Relaxed surfaces of LaPd2Al2 (P4/nmm)

Miller indices refer to the conventional cell with roughly a = 4.4 Å, c = 9.9 Å. A slab's termination, or an adsorbate's site, needn't be the most stable one. Unless it was free, the lattice is the bulk crystal's, which may come from another functional.

A (103) slab (16 Al, 8 La and 16 Pd atoms), relaxed in RPBE:
40
Lattice="4.4749 0 0 0 16.8793 0 0 0 25.134" pbc="T T F"
Pd 1.119 14.126 7.975
Al 3.356 5.515 8.142
Al 1.119 11.598 8.109
Pd 3.356 3.01 8.328
La 1.119 0.586 8.643
La 3.356 8.896 8.597
Al 3.356 14.906 8.713
Pd 1.119 6.473 8.847
Pd 3.356 12.325 8.973
Al 1.119 3.917 9.243
Pd 1.119 10.516 10.379
Al 3.356 2.171 10.684
Pd 3.356 16.488 10.774
Al 1.119 7.996 10.89
La 1.119 13.986 11.056
Al 3.356 11.387 11.333
La 3.356 5.49 11.488
Pd 1.119 3.026 11.7
Pd 3.356 8.824 11.822
Al 1.119 0.415 11.945
Al 3.356 15.549 13.188
Pd 1.119 7.139 13.312
Pd 3.356 12.937 13.434
La 1.119 10.473 13.646
Al 1.119 4.576 13.801
La 3.356 1.978 14.078
Al 3.356 7.967 14.244
Al 1.119 13.792 14.45
Pd 1.119 16.355 14.36
Pd 3.356 5.448 14.755
Al 3.356 12.046 15.891
Pd 1.119 3.639 16.161
Pd 3.356 9.49 16.287
Al 1.119 1.058 16.42
La 1.119 7.067 16.537
La 3.356 15.377 16.491
Pd 1.119 12.953 16.806
Al 3.356 4.365 17.025
Al 1.119 10.448 16.992
Pd 3.356 1.837 17.159

A (103) slab with O added as an adsorbate (32 Al, 16 La, 1 O and 32 Pd atoms), relaxed in RPBE with the first 40 atoms held:
81
Lattice="8.9498 0 0 0 16.8793 0 0 0 25.134" pbc="T T F"
Pd 1.119 14.126 6.725
Pd 5.594 14.126 6.725
Al 3.356 5.515 6.892
Al 7.831 5.515 6.892
Al 1.119 11.598 6.859
Al 5.594 11.598 6.859
Pd 3.356 3.01 7.078
Pd 7.831 3.01 7.078
La 3.356 8.896 7.347
La 7.831 8.896 7.347
La 1.119 0.586 7.393
La 5.594 0.586 7.393
Al 3.356 14.906 7.463
Al 7.831 14.906 7.463
Pd 1.119 6.473 7.597
Pd 5.594 6.473 7.597
Pd 3.356 12.325 7.723
Pd 7.831 12.325 7.723
Al 1.119 3.917 7.993
Al 5.594 3.917 7.993
Pd 1.119 10.516 9.129
Pd 5.594 10.516 9.129
Al 3.356 2.171 9.434
Al 7.831 2.171 9.434
Pd 3.356 16.488 9.524
Pd 7.831 16.488 9.524
Al 1.119 7.996 9.64
Al 5.594 7.996 9.64
La 1.119 13.986 9.806
La 5.594 13.986 9.806
Al 3.356 11.387 10.083
Al 7.831 11.387 10.083
La 3.356 5.49 10.238
La 7.831 5.49 10.238
Pd 1.119 3.026 10.45
Pd 5.594 3.026 10.45
Pd 3.356 8.824 10.572
Pd 7.831 8.824 10.572
Al 1.119 0.415 10.695
Al 5.594 0.415 10.695
Al 7.831 15.532 11.938
Al 3.356 15.552 11.936
Pd 1.104 7.114 12.084
Pd 5.613 7.114 12.084
Pd 3.357 12.941 12.177
Pd 7.832 12.932 12.183
La 1.125 10.458 12.4
La 5.59 10.459 12.4
Al 1.061 4.561 12.549
Al 5.654 4.561 12.55
La 7.832 1.935 12.813
La 3.357 1.996 12.86
Al 3.358 7.947 12.953
Al 7.833 7.954 13.053
Pd 1.12 16.337 13.104
Pd 5.592 16.338 13.105
Al 1.12 13.778 13.198
Al 5.594 13.779 13.197
Pd 3.358 5.372 13.313
Pd 7.833 5.464 13.544
Al 7.837 12.031 14.628
Al 3.361 12.081 14.64
Pd 1.102 3.604 14.895
Pd 5.618 3.603 14.896
Pd 3.366 9.532 14.947
Pd 7.841 9.507 15.044
Al 1.124 1.018 15.171
Al 5.591 1.018 15.172
La 3.356 15.366 15.238
La 7.832 15.346 15.255
La 1.356 6.956 15.446
La 5.363 6.955 15.447
Pd 1.113 12.925 15.559
Pd 5.611 12.925 15.558
Al 3.36 4.335 15.702
Al 7.835 4.348 15.784
Al 1.134 10.41 15.751
Al 5.598 10.41 15.751
Pd 3.358 1.834 15.904
Pd 7.833 1.807 15.896
O 3.36 6.066 16.302

A (103) slab with O added as an adsorbate (32 Al, 16 La, 1 O and 32 Pd atoms), relaxed in RPBE with the first 40 atoms held:
81
Lattice="8.9498 0 0 0 16.8793 0 0 0 25.134" pbc="T T F"
Pd 1.119 14.126 6.725
Pd 5.594 14.126 6.725
Al 3.356 5.515 6.892
Al 7.831 5.515 6.892
Al 1.119 11.598 6.859
Al 5.594 11.598 6.859
Pd 3.356 3.01 7.078
Pd 7.831 3.01 7.078
La 3.356 8.896 7.347
La 7.831 8.896 7.347
La 1.119 0.586 7.393
La 5.594 0.586 7.393
Al 3.356 14.906 7.463
Al 7.831 14.906 7.463
Pd 1.119 6.473 7.597
Pd 5.594 6.473 7.597
Pd 3.356 12.325 7.723
Pd 7.831 12.325 7.723
Al 1.119 3.917 7.993
Al 5.594 3.917 7.993
Pd 1.119 10.516 9.129
Pd 5.594 10.516 9.129
Al 3.356 2.171 9.434
Al 7.831 2.171 9.434
Pd 3.356 16.488 9.524
Pd 7.831 16.488 9.524
Al 1.119 7.996 9.64
Al 5.594 7.996 9.64
La 1.119 13.986 9.806
La 5.594 13.986 9.806
Al 3.356 11.387 10.083
Al 7.831 11.387 10.083
La 3.356 5.49 10.238
La 7.831 5.49 10.238
Pd 1.119 3.026 10.45
Pd 5.594 3.026 10.45
Pd 3.356 8.824 10.572
Pd 7.831 8.824 10.572
Al 1.119 0.415 10.695
Al 5.594 0.415 10.695
Al 3.364 15.537 11.98
Al 7.819 15.539 11.98
Pd 1.119 7.142 12.054
Pd 5.594 7.137 12.071
Pd 3.376 12.933 12.187
Pd 7.806 12.935 12.185
La 5.594 10.439 12.396
La 1.119 10.523 12.42
Al 5.593 4.564 12.533
Al 1.119 4.588 12.573
La 3.323 1.967 12.83
La 7.864 1.969 12.829
Al 3.342 7.972 13
Al 7.846 7.973 12.999
Pd 1.117 16.422 13.036
Al 1.114 13.865 13.094
Pd 5.591 16.33 13.104
Al 5.591 13.783 13.275
Pd 3.365 5.449 13.48
Pd 7.822 5.45 13.478
Al 3.452 12.038 14.639
Al 7.741 12.04 14.636
Pd 5.593 3.684 14.897
Pd 1.119 3.634 14.966
Al 5.592 1.017 15.104
Pd 3.393 9.479 15.057
Pd 7.799 9.481 15.055
La 1.118 6.986 15.289
La 5.594 7.109 15.305
Pd 1.122 12.761 15.337
Al 1.118 1.003 15.356
La 3.101 15.414 15.439
La 8.082 15.414 15.439
Pd 5.597 13.009 15.666
Pd 3.404 1.944 15.825
Pd 7.781 1.944 15.82
Al 3.366 4.452 15.787
Al 7.821 4.453 15.785
Al 1.121 10.304 15.772
Al 5.596 10.496 15.786
O 1.117 16.228 16.258

A (112) slab (16 Al, 8 La and 16 Pd atoms), relaxed in RPBE:
40
Lattice="6.3284 0 0 0 12.0308 0 0 0 25.0967" pbc="T T F"
Al 0 10.575 7.92
Pd 0 4.382 8.289
Pd 1.555 8.714 8.544
Pd 4.773 8.714 8.544
La 3.164 5.745 8.605
La 3.164 11.607 8.573
Al 1.754 2.577 8.654
Al 4.575 2.577 8.654
Pd 0 0.769 9.071
Al 0 6.793 9.114
Al 3.164 8.912 10.469
Pd 3.164 2.963 10.79
Pd 1.586 6.99 11.14
Pd 4.742 6.99 11.14
La 0 10.004 11.133
Al 1.548 0.97 11.196
Al 4.78 0.97 11.196
La 0 4.067 11.217
Pd 3.164 11.073 11.849
Al 3.164 5.195 11.968
Al 0 7.216 13.129
Pd 0 1.337 13.248
La 3.164 8.343 13.879
Al 1.616 11.441 13.9
Al 4.713 11.441 13.9
La 3.164 2.406 13.964
Pd 1.578 5.421 13.957
Pd 4.75 5.421 13.957
Pd 0 9.447 14.307
Al 0 3.499 14.627
Al 3.164 5.617 15.983
Pd 3.164 11.641 16.026
Al 1.41 9.833 16.443
Al 4.918 9.833 16.443
La 0 0.804 16.524
La 0 6.665 16.492
Pd 1.609 3.697 16.552
Pd 4.72 3.697 16.552
Pd 3.164 8.029 16.808
Al 3.164 1.835 17.177

A (112) slab with O added as an adsorbate (16 Al, 8 La, 1 O and 16 Pd atoms), relaxed in RPBE with the first 20 atoms held:
41
Lattice="6.3284 0 0 0 12.0308 0 0 0 25.0967" pbc="T T F"
Al 0 10.575 6.67
Pd 0 4.382 7.039
Pd 1.555 8.714 7.294
Pd 4.773 8.714 7.294
La 3.164 11.607 7.323
Al 1.754 2.577 7.404
Al 4.575 2.577 7.404
La 3.164 5.745 7.355
Pd 0 0.769 7.821
Al 0 6.793 7.864
Al 3.164 8.912 9.219
Pd 3.164 2.963 9.54
Al 1.548 0.97 9.946
Al 4.78 0.97 9.946
Pd 1.586 6.99 9.89
Pd 4.742 6.99 9.89
La 0 10.004 9.883
La 0 4.067 9.967
Pd 3.164 11.073 10.599
Al 3.164 5.195 10.718
Al 0 7.196 11.881
Pd 0 1.414 11.982
Al 1.534 11.459 12.601
Al 4.795 11.459 12.601
La 3.164 2.425 12.71
Pd 1.61 5.45 12.719
Pd 4.718 5.45 12.719
La 3.164 8.405 12.698
Pd 0 9.404 13.11
Al 0 3.557 13.383
Pd 3.164 11.758 14.636
Al 3.164 5.671 14.759
La 0 6.649 15.249
Al 1.451 9.936 15.212
Al 4.878 9.936 15.212
Pd 1.608 3.758 15.308
Pd 4.72 3.758 15.308
La 0 0.837 15.384
Pd 3.164 8.109 15.572
Al 3.164 1.899 15.916
O 0 10.594 16.15

A (112) slab with O added as an adsorbate (16 Al, 8 La, 1 O and 16 Pd atoms), relaxed in RPBE with the first 20 atoms held:
41
Lattice="6.3284 0 0 0 12.0308 0 0 0 25.0967" pbc="T T F"
Al 0 10.575 6.67
Pd 0 4.382 7.039
Pd 1.555 8.714 7.294
Pd 4.773 8.714 7.294
La 3.164 11.607 7.323
Al 1.754 2.577 7.404
Al 4.575 2.577 7.404
La 3.164 5.745 7.355
Pd 0 0.769 7.821
Al 0 6.793 7.864
Al 3.164 8.912 9.219
Pd 3.164 2.963 9.54
Al 1.548 0.97 9.946
Al 4.78 0.97 9.946
Pd 1.586 6.99 9.89
Pd 4.742 6.99 9.89
La 0 10.004 9.883
La 0 4.067 9.967
Pd 3.164 11.073 10.599
Al 3.164 5.195 10.718
Al 0 7.206 11.887
Pd 0 1.28 12.013
La 3.164 8.282 12.594
La 3.164 2.392 12.716
Pd 1.559 5.383 12.703
Pd 4.77 5.383 12.703
Al 1.65 11.416 12.689
Al 4.678 11.416 12.689
Pd 0 9.456 13.024
Al 0 3.462 13.367
Al 3.164 5.466 14.697
Pd 3.164 11.655 14.852
Al 1.527 9.758 15.162
Al 4.802 9.758 15.162
La 0 0.816 15.277
Pd 1.545 3.655 15.338
Pd 4.783 3.655 15.338
La 0 6.832 15.281
Pd 3.164 7.839 15.499
Al 3.164 1.856 15.967
O 0 9.272 16.066
